Relaxed structures from a DFT study of SiH2I2 adsorbed on hydroxylated hexagonal La2O3(0001), with 10.0 OH per nm²

They can include metastable forms and reference structures, such as a clean host or a free molecule. Learned potentials proposed many of the starting structures, and made any amorphous part.

A slab (H14I2La36O60Si), relaxed in r2SCAN+rVV10 with the first 45 atoms held:
113
Lattice="11.7859 0 0 -5.893 10.2069 0 0 0 33" pbc="T T F"
O 1.963 1.134 5
O 5.891 1.134 5
O 9.82 1.134 5
O -0.001 4.536 5
O 3.927 4.536 5
O 7.856 4.536 5
O -1.966 7.938 5
O 1.963 7.938 5
O 5.891 7.938 5
La -0.001 2.267 5.603
La 3.928 2.267 5.603
La 7.856 2.267 5.603
La -1.965 5.67 5.603
La 1.963 5.67 5.603
La 5.892 5.67 5.603
La -3.93 9.072 5.603
La -0.001 9.072 5.603
La 3.928 9.072 5.603
O 3.926 0 7.106
O 7.855 0 7.106
O 11.784 0 7.106
O 1.962 3.402 7.106
O 5.891 3.402 7.106
O 9.82 3.402 7.106
O -0.002 6.805 7.106
O 3.926 6.805 7.106
O 7.855 6.805 7.106
La 1.96 1.131 8.585
La 5.888 1.131 8.585
La 9.817 1.131 8.585
La -0.005 4.533 8.585
La 3.924 4.533 8.585
La 7.853 4.533 8.585
La -1.969 7.936 8.585
La 1.96 7.936 8.585
La 5.888 7.936 8.585
O -0.004 2.265 9.241
O 3.924 2.265 9.241
O 7.853 2.265 9.241
O -1.968 5.668 9.241
O 1.96 5.668 9.241
O 5.889 5.668 9.241
O -3.933 9.07 9.241
O -0.004 9.07 9.241
O 3.924 9.07 9.241
O 5.898 1.058 11.018
O 9.893 1.116 11.046
O 4.019 4.537 11.02
O 5.913 7.981 10.992
O 1.85 1.157 11.098
O 7.819 4.564 11.117
O -1.97 7.929 11.091
O 1.88 7.885 11.145
O -0.019 4.569 11.244
La 3.918 2.232 11.685
La 7.892 2.217 11.674
La 2.109 5.612 11.735
La -3.933 9.075 11.726
La -0.021 9.084 11.651
La -0.058 2.305 11.778
La -2.059 5.661 11.768
La 5.871 5.785 11.757
La 3.924 9.024 11.773
O 3.989 6.907 13.105
O 5.956 2.834 13.173
O 9.392 3.141 13.287
O -4.071 7.274 13.275
O 8.053 0.107 13.423
O 3.684 0.345 13.413
O 2.663 3.322 13.379
H 5.886 3.678 13.69
O 5.279 9.645 13.678
O -0.116 8.65 13.986
O -1.75 5.801 14.131
O 1.592 5.835 14.062
O 0.151 2.241 14.262
O 5.924 5.193 14.315
La 5.888 0.812 14.657
La 1.935 7.934 14.742
La 9.855 1.234 14.76
La 5.972 7.714 14.825
La 2.203 1.465 14.901
La 8.112 4.504 14.865
La 3.708 4.769 14.873
La -0.032 4.542 15.081
La -2.054 7.932 15.08
O 7.558 2.23 15.673
O 4.389 2.492 15.729
O -4.096 9.395 15.708
O 3.805 6.964 16.054
O 8.029 6.488 16.192
O 0.011 6.826 16.219
O -1.809 3.489 16.279
O 1.892 3.648 16.364
O -1.185 9.835 16.543
H 7.719 2.175 16.628
H -4.34 9.226 16.639
O 1.344 9.556 16.56
H 4.517 2.445 16.683
O 9.55 0.328 17.017
H 4.041 7.163 16.975
H 0.457 9.653 16.992
H 2.134 10.021 16.965
H 7.718 6.668 17.093
H 9.695 3.36 17.194
H 0.099 7.025 17.156
H 1.986 3.642 17.32
H -1.762 10.105 17.261
I 6.057 8.076 18.453
Si 9.877 0.623 18.551
H -0.598 1.25 18.825
I 8.251 2.511 19.244
H 3.574 9.814 19.534

A slab (H14I2La36O60Si), relaxed in r2SCAN+rVV10 with the first 45 atoms held:
113
Lattice="11.7859 0 0 -5.893 10.2069 0 0 0 33" pbc="T T F"
O 1.963 1.134 5
O 5.891 1.134 5
O 9.82 1.134 5
O -0.001 4.536 5
O 3.927 4.536 5
O 7.856 4.536 5
O -1.966 7.938 5
O 1.963 7.938 5
O 5.891 7.938 5
La -0.001 2.267 5.603
La 3.928 2.267 5.603
La 7.856 2.267 5.603
La -1.965 5.67 5.603
La 1.963 5.67 5.603
La 5.892 5.67 5.603
La -3.93 9.072 5.603
La -0.001 9.072 5.603
La 3.928 9.072 5.603
O 3.926 0 7.106
O 7.855 0 7.106
O 11.784 0 7.106
O 1.962 3.402 7.106
O 5.891 3.402 7.106
O 9.82 3.402 7.106
O -0.002 6.805 7.106
O 3.926 6.805 7.106
O 7.855 6.805 7.106
La 1.96 1.131 8.585
La 5.888 1.131 8.585
La 9.817 1.131 8.585
La -0.005 4.533 8.585
La 3.924 4.533 8.585
La 7.853 4.533 8.585
La -1.969 7.936 8.585
La 1.96 7.936 8.585
La 5.888 7.936 8.585
O -0.004 2.265 9.241
O 3.924 2.265 9.241
O 7.853 2.265 9.241
O -1.968 5.668 9.241
O 1.96 5.668 9.241
O 5.889 5.668 9.241
O -3.933 9.07 9.241
O -0.004 9.07 9.241
O 3.924 9.07 9.241
O 5.887 7.927 10.947
O 5.865 1.052 11.02
O 1.902 1.162 11.024
O 9.87 1.177 11.027
O 3.973 4.558 11.116
O 7.782 4.555 11.07
O -1.879 7.873 11.117
O 1.939 7.928 11.134
O -0.006 4.57 11.32
La 3.89 2.218 11.68
La 7.848 2.21 11.714
La 5.894 5.776 11.71
La -3.947 9.062 11.696
La 0.005 9.088 11.703
La 4.001 9.117 11.748
La -0.013 2.232 11.773
La -2.082 5.637 11.759
La 2.053 5.671 11.751
O -5.682 9.867 13.165
O 5.785 2.74 13.261
O 2.398 3.204 13.335
O -3.962 7.115 13.255
O 4.048 7.245 13.265
O 3.621 0.057 13.378
O 8.169 0.248 13.41
O 9.182 3.28 13.355
H 5.911 3.63 13.677
O 1.763 5.845 14.14
O 0.051 8.681 14.097
O 5.886 5.183 14.18
O -1.567 5.882 14.163
O -0.146 2.305 14.273
La 1.833 1.152 14.611
La 5.927 7.744 14.716
La 3.739 4.587 14.789
La -2.092 8.059 14.849
La 5.821 0.801 14.883
La 0.038 4.524 14.943
La 8.104 4.74 14.863
La 2.167 8.041 14.911
La 9.564 1.427 14.962
O 4.393 9.407 15.638
O 3.88 2.308 15.749
O -4.145 9.248 15.75
O 7.302 2.599 15.763
O 4.001 6.637 16.15
O -1.891 3.725 16.313
O 7.877 6.602 16.274
O 1.765 10.091 16.286
O -1.267 9.687 16.483
O 0.518 6.654 16.633
H 4.2 9.327 16.58
H 3.747 2.173 16.695
H 7.443 2.43 16.701
H -4.269 9.427 16.69
O 2.091 4.522 16.845
H 1.638 5.388 17.021
H 3.979 6.579 17.11
H -1.725 3.542 17.244
H -3.87 6.9 17.186
H 1.439 9.922 17.18
H -1.787 9.952 17.246
H 1.756 3.838 17.46
I 0.657 1.632 17.841
H -1.629 7.371 17.903
Si -0.236 6.869 18.027
H -0.252 5.624 18.844
I 0.947 8.496 19.491

A slab (H14I2La36O60Si), relaxed in r2SCAN+rVV10 with the first 45 atoms held:
113
Lattice="11.7859 0 0 -5.893 10.2069 0 0 0 33" pbc="T T F"
O 1.963 1.134 5
O 5.891 1.134 5
O 9.82 1.134 5
O -0.001 4.536 5
O 3.927 4.536 5
O 7.856 4.536 5
O -1.966 7.938 5
O 1.963 7.938 5
O 5.891 7.938 5
La -0.001 2.267 5.603
La 3.928 2.267 5.603
La 7.856 2.267 5.603
La -1.965 5.67 5.603
La 1.963 5.67 5.603
La 5.892 5.67 5.603
La -3.93 9.072 5.603
La -0.001 9.072 5.603
La 3.928 9.072 5.603
O 3.926 0 7.106
O 7.855 0 7.106
O 11.784 0 7.106
O 1.962 3.402 7.106
O 5.891 3.402 7.106
O 9.82 3.402 7.106
O -0.002 6.805 7.106
O 3.926 6.805 7.106
O 7.855 6.805 7.106
La 1.96 1.131 8.585
La 5.888 1.131 8.585
La 9.817 1.131 8.585
La -0.005 4.533 8.585
La 3.924 4.533 8.585
La 7.853 4.533 8.585
La -1.969 7.936 8.585
La 1.96 7.936 8.585
La 5.888 7.936 8.585
O -0.004 2.265 9.241
O 3.924 2.265 9.241
O 7.853 2.265 9.241
O -1.968 5.668 9.241
O 1.96 5.668 9.241
O 5.889 5.668 9.241
O -3.933 9.07 9.241
O -0.004 9.07 9.241
O 3.924 9.07 9.241
O 5.886 7.926 10.944
O 5.88 1.035 11.012
O 1.913 1.182 11.012
O 9.866 1.188 11.006
O 3.964 4.578 11.095
O 7.79 4.576 11.074
O -1.898 7.886 11.208
O 1.921 7.884 11.155
O 0.01 4.556 11.265
La 3.908 2.226 11.678
La 7.858 2.226 11.668
La 5.885 5.774 11.711
La -4.012 9.128 11.691
La 0.025 9.075 11.688
La 3.998 9.135 11.716
La -0.015 2.197 11.839
La -2.037 5.596 11.751
La 2.032 5.623 11.802
O 5.932 10.035 12.998
O 5.865 2.771 13.182
O -4.029 7.164 13.243
O 2.505 3.24 13.319
O 9.254 3.259 13.288
O 4.027 7.279 13.304
O 3.674 0.141 13.422
O 8.114 0.213 13.362
H 5.885 3.636 13.664
O 5.853 5.203 14.189
O -1.619 5.89 14.184
O 0.043 8.625 14.151
O 1.692 5.867 14.278
O -0.064 2.399 14.423
La -2.2 8.074 14.603
La 5.923 0.796 14.736
La 1.977 1.394 14.83
La 8.077 4.723 14.799
La 5.904 7.73 14.752
La 2.237 8.093 14.826
La 9.615 1.436 14.874
La 3.695 4.601 14.892
La -0.013 4.557 15.263
O 7.316 2.588 15.613
O -4.111 9.307 15.571
O 4.244 2.212 15.723
O 4.508 9.479 15.695
O 7.774 6.626 16.201
O 3.953 6.682 16.217
O 1.871 10.194 16.206
O -2.039 3.551 16.312
O 1.965 3.567 16.262
H 7.516 2.429 16.541
H -4.137 9.396 16.54
H 4.216 9.37 16.607
H 4.003 2.168 16.661
O -1.02 9.472 16.815
H -1.536 7.043 16.944
H -3.916 6.826 17.136
H 1.68 9.986 17.124
H 1.901 3.386 17.21
H 3.978 6.694 17.178
O 0.922 7.728 17.216
H -1.874 3.692 17.255
H -1.708 9.999 17.321
Si -0.658 8.043 17.613
H 1.157 6.885 17.671
I 2.369 0.796 18.423
I 0.058 4.956 18.753
H -0.932 8.218 19.044

A slab (H14I2La36O60Si), relaxed in r2SCAN+rVV10 with the first 45 atoms held:
113
Lattice="11.7859 0 0 -5.893 10.2069 0 0 0 33" pbc="T T F"
O 1.963 1.134 5
O 5.891 1.134 5
O 9.82 1.134 5
O -0.001 4.536 5
O 3.927 4.536 5
O 7.856 4.536 5
O -1.966 7.938 5
O 1.963 7.938 5
O 5.891 7.938 5
La -0.001 2.267 5.603
La 3.928 2.267 5.603
La 7.856 2.267 5.603
La -1.965 5.67 5.603
La 1.963 5.67 5.603
La 5.892 5.67 5.603
La -3.93 9.072 5.603
La -0.001 9.072 5.603
La 3.928 9.072 5.603
O 3.926 0 7.106
O 7.855 0 7.106
O 11.784 0 7.106
O 1.962 3.402 7.106
O 5.891 3.402 7.106
O 9.82 3.402 7.106
O -0.002 6.805 7.106
O 3.926 6.805 7.106
O 7.855 6.805 7.106
La 1.96 1.131 8.585
La 5.888 1.131 8.585
La 9.817 1.131 8.585
La -0.005 4.533 8.585
La 3.924 4.533 8.585
La 7.853 4.533 8.585
La -1.969 7.936 8.585
La 1.96 7.936 8.585
La 5.888 7.936 8.585
O -0.004 2.265 9.241
O 3.924 2.265 9.241
O 7.853 2.265 9.241
O -1.968 5.668 9.241
O 1.96 5.668 9.241
O 5.889 5.668 9.241
O -3.933 9.07 9.241
O -0.004 9.07 9.241
O 3.924 9.07 9.241
O 5.885 1.025 11.037
O 9.876 1.184 11.037
O 5.888 7.941 10.954
O 1.9 1.178 11.051
O 3.983 4.572 11.078
O 7.785 4.578 11.069
O -1.933 7.881 11.135
O 1.926 7.883 11.12
O 0.011 4.579 11.325
La 3.921 2.233 11.673
La 7.857 2.239 11.67
La 5.885 5.789 11.732
La 0 9.035 11.657
La -3.989 9.097 11.736
La 3.968 9.102 11.746
La -0.012 2.245 11.776
La -2.076 5.621 11.784
La 2.086 5.647 11.811
O 5.875 2.79 13.183
O 5.89 9.88 13.221
O 9.2 3.259 13.334
O -4.032 7.249 13.301
O 4.031 7.274 13.288
O 3.661 0.141 13.438
O 8.107 0.214 13.394
O 2.636 3.217 13.394
H 5.9 3.688 13.617
O 0.012 8.585 14.036
O 5.89 5.18 14.174
O -1.723 5.824 14.175
O 1.786 5.79 14.219
O -0.006 2.377 14.259
La 5.933 0.75 14.586
La 5.871 7.836 14.733
La 2.014 1.353 14.762
La 9.739 1.383 14.764
La -2.129 7.977 14.85
La 3.783 4.548 15.001
La 8.033 4.623 14.953
La 2.085 7.958 14.99
La 0.011 4.583 15.114
O 7.552 2.251 15.635
O -4.188 9.425 15.834
O 4.215 1.981 15.865
O 4.158 9.441 15.854
O -3.845 6.714 16.224
O 3.944 6.681 16.158
O -1.842 3.527 16.344
O 1.861 3.501 16.345
O 0.042 6.802 16.437
O 1.108 9.733 16.487
H 7.328 2.395 16.566
H 4.517 2.397 16.691
H -4.05 9.048 16.709
H 4.098 9.136 16.766
O -1.376 9.499 16.791
H 4.201 0.202 16.907
H -0.358 9.532 16.891
H 7.705 6.5 17.134
H 4.063 6.554 17.107
H 1.623 10.093 17.213
H 2.064 3.393 17.279
H 9.715 3.449 17.275
I 5.901 4.261 17.902
Si -0.01 6.628 18.024
H -0.039 5.187 18.414
H -1.108 7.35 18.704
I 2.063 7.46 19.16

A slab (H14I2La36O60Si), relaxed in r2SCAN+rVV10 with the first 45 atoms held:
113
Lattice="11.7859 0 0 -5.893 10.2069 0 0 0 33" pbc="T T F"
O 1.963 1.134 5
O 5.891 1.134 5
O 9.82 1.134 5
O -0.001 4.536 5
O 3.927 4.536 5
O 7.856 4.536 5
O -1.966 7.938 5
O 1.963 7.938 5
O 5.891 7.938 5
La -0.001 2.267 5.603
La 3.928 2.267 5.603
La 7.856 2.267 5.603
La -1.965 5.67 5.603
La 1.963 5.67 5.603
La 5.892 5.67 5.603
La -3.93 9.072 5.603
La -0.001 9.072 5.603
La 3.928 9.072 5.603
O 3.926 0 7.106
O 7.855 0 7.106
O 11.784 0 7.106
O 1.962 3.402 7.106
O 5.891 3.402 7.106
O 9.82 3.402 7.106
O -0.002 6.805 7.106
O 3.926 6.805 7.106
O 7.855 6.805 7.106
La 1.96 1.131 8.585
La 5.888 1.131 8.585
La 9.817 1.131 8.585
La -0.005 4.533 8.585
La 3.924 4.533 8.585
La 7.853 4.533 8.585
La -1.969 7.936 8.585
La 1.96 7.936 8.585
La 5.888 7.936 8.585
O -0.004 2.265 9.241
O 3.924 2.265 9.241
O 7.853 2.265 9.241
O -1.968 5.668 9.241
O 1.96 5.668 9.241
O 5.889 5.668 9.241
O -3.933 9.07 9.241
O -0.004 9.07 9.241
O 3.924 9.07 9.241
O 5.875 1.032 11.008
O 1.895 1.178 11.032
O 9.884 1.184 11.03
O 5.883 7.939 10.955
O 3.97 4.572 11.098
O 7.781 4.579 11.079
O -1.901 7.869 11.144
O -0.001 4.565 11.237
O 1.947 7.89 11.161
La 3.916 2.221 11.661
La 7.843 2.217 11.685
La 5.883 5.784 11.729
La -3.968 9.092 11.709
La 0.012 9.062 11.682
La 3.996 9.126 11.73
La -0.018 2.257 11.791
La -2.056 5.615 11.77
La 2.035 5.619 11.788
O 5.835 2.738 13.21
O -5.707 9.937 13.216
O 2.493 3.202 13.286
O 9.175 3.273 13.303
O -4.022 7.164 13.277
O 4.069 7.307 13.306
O 3.594 0.05 13.41
O 8.155 0.209 13.374
H 5.877 3.611 13.674
O 0.045 8.617 14.047
O 5.837 5.189 14.208
O 1.734 5.793 14.225
O -1.609 5.883 14.188
O -0.125 2.449 14.336
La 1.87 1.318 14.625
La 5.888 0.743 14.813
La 8.065 4.713 14.816
La 5.913 7.776 14.762
La 2.209 8.034 14.816
La -2.143 8.062 14.768
La 9.594 1.435 14.885
La 3.69 4.533 14.9
La -0.008 4.601 15.3
O 4.134 2.135 15.69
O 7.298 2.544 15.673
O 4.502 9.498 15.735
O -4.133 9.481 16.073
O 3.925 6.643 16.159
O -3.856 6.691 16.165
O 1.933 3.404 16.305
O -2.044 3.545 16.307
O 1.846 10.043 16.259
O -1.053 9.439 16.544
H 3.791 2.23 16.585
H 7.527 2.438 16.602
O 0.345 7.265 16.595
H 4.112 9.367 16.608
H -0.156 8.13 16.759
H -3.913 6.808 17.118
H 3.996 6.754 17.113
H 1.47 9.932 17.138
H 1.667 3.52 17.232
H -1.857 3.688 17.248
H -1.569 9.745 17.296
H 0.343 6.766 17.442
H 0.583 0.907 17.648
Si -4.48 9.879 17.584
H -3.266 10.062 18.427
I 0.001 4.78 18.82
I 6.016 8.167 18.851

A slab (H14I2La36O60Si), relaxed in r2SCAN+rVV10 with the first 45 atoms held:
113
Lattice="11.7859 0 0 -5.893 10.2069 0 0 0 33" pbc="T T F"
O 1.963 1.134 5
O 5.891 1.134 5
O 9.82 1.134 5
O -0.001 4.536 5
O 3.927 4.536 5
O 7.856 4.536 5
O -1.966 7.938 5
O 1.963 7.938 5
O 5.891 7.938 5
La -0.001 2.267 5.603
La 3.928 2.267 5.603
La 7.856 2.267 5.603
La -1.965 5.67 5.603
La 1.963 5.67 5.603
La 5.892 5.67 5.603
La -3.93 9.072 5.603
La -0.001 9.072 5.603
La 3.928 9.072 5.603
O 3.926 0 7.106
O 7.855 0 7.106
O 11.784 0 7.106
O 1.962 3.402 7.106
O 5.891 3.402 7.106
O 9.82 3.402 7.106
O -0.002 6.805 7.106
O 3.926 6.805 7.106
O 7.855 6.805 7.106
La 1.96 1.131 8.585
La 5.888 1.131 8.585
La 9.817 1.131 8.585
La -0.005 4.533 8.585
La 3.924 4.533 8.585
La 7.853 4.533 8.585
La -1.969 7.936 8.585
La 1.96 7.936 8.585
La 5.888 7.936 8.585
O -0.004 2.265 9.241
O 3.924 2.265 9.241
O 7.853 2.265 9.241
O -1.968 5.668 9.241
O 1.96 5.668 9.241
O 5.889 5.668 9.241
O -3.933 9.07 9.241
O -0.004 9.07 9.241
O 3.924 9.07 9.241
O 5.896 1.055 11.006
O 9.882 1.135 11.021
O 5.904 7.933 10.988
O 1.876 1.2 11.056
O 3.99 4.588 11.068
O 7.835 4.572 11.125
O -1.952 7.919 11.098
O 1.889 7.862 11.132
O -0.014 4.555 11.289
La -0.015 9.085 11.649
La 3.924 2.234 11.696
La 7.885 2.201 11.677
La 5.899 5.759 11.707
La -3.972 9.14 11.735
La 3.931 9.065 11.74
La -0.042 2.232 11.837
La 2.044 5.62 11.769
La -2.038 5.675 11.774
O 5.957 2.799 13.167
O 5.667 9.867 13.238
O 9.35 3.073 13.336
O 8.133 0.076 13.399
O 3.639 0.336 13.395
O 2.693 3.325 13.402
O 3.991 7.135 13.379
O -3.949 7.388 13.354
H 5.918 3.684 13.619
O -0.131 8.661 13.973
O 5.992 5.208 14.129
O -1.769 5.751 14.177
O 1.65 5.867 14.158
O 0.141 2.304 14.369
La 5.914 7.879 14.649
La 5.863 0.824 14.739
La 9.867 1.227 14.753
La 3.753 4.803 14.807
La 8.106 4.486 14.873
La 1.891 8.07 14.876
La 2.246 1.471 14.96
La -2.116 7.966 14.978
La 0.005 4.595 15.207
O 7.631 2.274 15.681
O 4.466 2.619 15.708
O -4.362 9.441 15.769
O 4.071 9.094 15.869
O -0.128 6.915 16.26
O -1.72 10.028 16.322
O -1.788 3.447 16.374
O 1.967 3.687 16.37
O 7.809 6.457 16.388
O 1.33 9.945 16.427
H 7.65 1.762 16.502
H 4.454 2.588 16.672
O 5.152 6.197 16.687
H -4.051 9.368 16.678
H 6.139 6.176 16.827
H 3.773 9.273 16.77
H 2.904 6.484 16.875
H -1.215 9.98 17.14
H 0.075 7.101 17.189
H 9.689 3.304 17.272
H 2.228 3.728 17.298
H -3.633 6.548 17.283
H 1.239 9.544 17.304
Si 4.012 6.619 17.876
H 4.674 7.771 18.508
I 1.71 7.808 19.24
I 4.065 4.589 19.31

A slab (H12La36O60), relaxed in r2SCAN+rVV10 with the first 45 atoms held:
108
Lattice="11.7859 0 0 -5.893 10.2069 0 0 0 29" pbc="T T F"
O 1.963 1.134 5
O 5.891 1.134 5
O 9.82 1.134 5
O -0.001 4.536 5
O 3.927 4.536 5
O 7.856 4.536 5
O -1.966 7.938 5
O 1.963 7.938 5
O 5.891 7.938 5
La -0.001 2.267 5.603
La 3.928 2.267 5.603
La 7.856 2.267 5.603
La -1.965 5.67 5.603
La 1.963 5.67 5.603
La 5.892 5.67 5.603
La -3.93 9.072 5.603
La -0.001 9.072 5.603
La 3.928 9.072 5.603
O 3.926 0 7.106
O 7.855 0 7.106
O 11.784 0 7.106
O 1.962 3.402 7.106
O 5.891 3.402 7.106
O 9.82 3.402 7.106
O -0.002 6.805 7.106
O 3.926 6.805 7.106
O 7.855 6.805 7.106
La 1.96 1.131 8.585
La 5.888 1.131 8.585
La 9.817 1.131 8.585
La -0.005 4.533 8.585
La 3.924 4.533 8.585
La 7.853 4.533 8.585
La -1.969 7.936 8.585
La 1.96 7.936 8.585
La 5.888 7.936 8.585
O -0.004 2.265 9.241
O 3.924 2.265 9.241
O 7.853 2.265 9.241
O -1.968 5.668 9.241
O 1.96 5.668 9.241
O 5.889 5.668 9.241
O -3.933 9.07 9.241
O -0.004 9.07 9.241
O 3.924 9.07 9.241
O 5.88 1.037 11.019
O 5.888 7.955 10.956
O 1.871 1.148 11.06
O 9.9 1.153 11.06
O 3.963 4.574 11.092
O 7.792 4.572 11.072
O -1.917 7.886 11.112
O 1.94 7.915 11.13
O 0.009 4.574 11.235
La 3.9 2.216 11.657
La 7.859 2.223 11.663
La -2.065 5.634 11.745
La 5.883 5.79 11.739
La -0.007 9.067 11.672
La -0.012 2.28 11.781
La 2.06 5.66 11.769
La -3.954 9.05 11.75
La 3.98 9.073 11.767
O 5.849 2.837 13.179
O 4.135 7.177 13.246
O 2.535 3.173 13.344
O 9.209 3.231 13.312
O -4.082 7.074 13.263
O 6.03 9.827 13.314
O 3.693 0.22 13.351
O 8.06 0.357 13.409
H 5.891 3.712 13.662
O -1.661 5.803 14.11
O 0.027 8.732 14.053
O 1.794 5.781 14.169
O -0.059 2.367 14.32
O 5.866 5.154 14.284
La 5.895 0.845 14.615
La 1.925 1.214 14.621
La 5.902 7.782 14.743
La 9.693 1.413 14.797
La 3.708 4.556 14.837
La 8.085 4.687 14.784
La -1.869 7.857 15.116
La 1.899 7.888 15.191
La 0.031 4.679 15.265
O 7.439 2.442 15.696
O 4.107 1.985 15.891
O -4.094 9.332 15.864
O 4.151 9.405 15.851
O 0.01 6.865 16.14
O 7.952 6.541 16.334
O 3.912 6.566 16.293
O -1.877 3.536 16.378
H 3.538 2.433 16.538
O 2.006 3.545 16.475
O 1.158 9.889 16.565
H 7.382 2.368 16.653
H -3.955 9.11 16.788
H 4.166 9.086 16.759
H 4.259 0.376 16.861
O -1.358 9.65 16.972
H -0.36 9.675 17.081
H 7.672 0.072 17.183
H 3.969 6.452 17.246
H 9.597 3.575 17.285
H 7.963 6.582 17.293
H 1.875 3.614 17.425
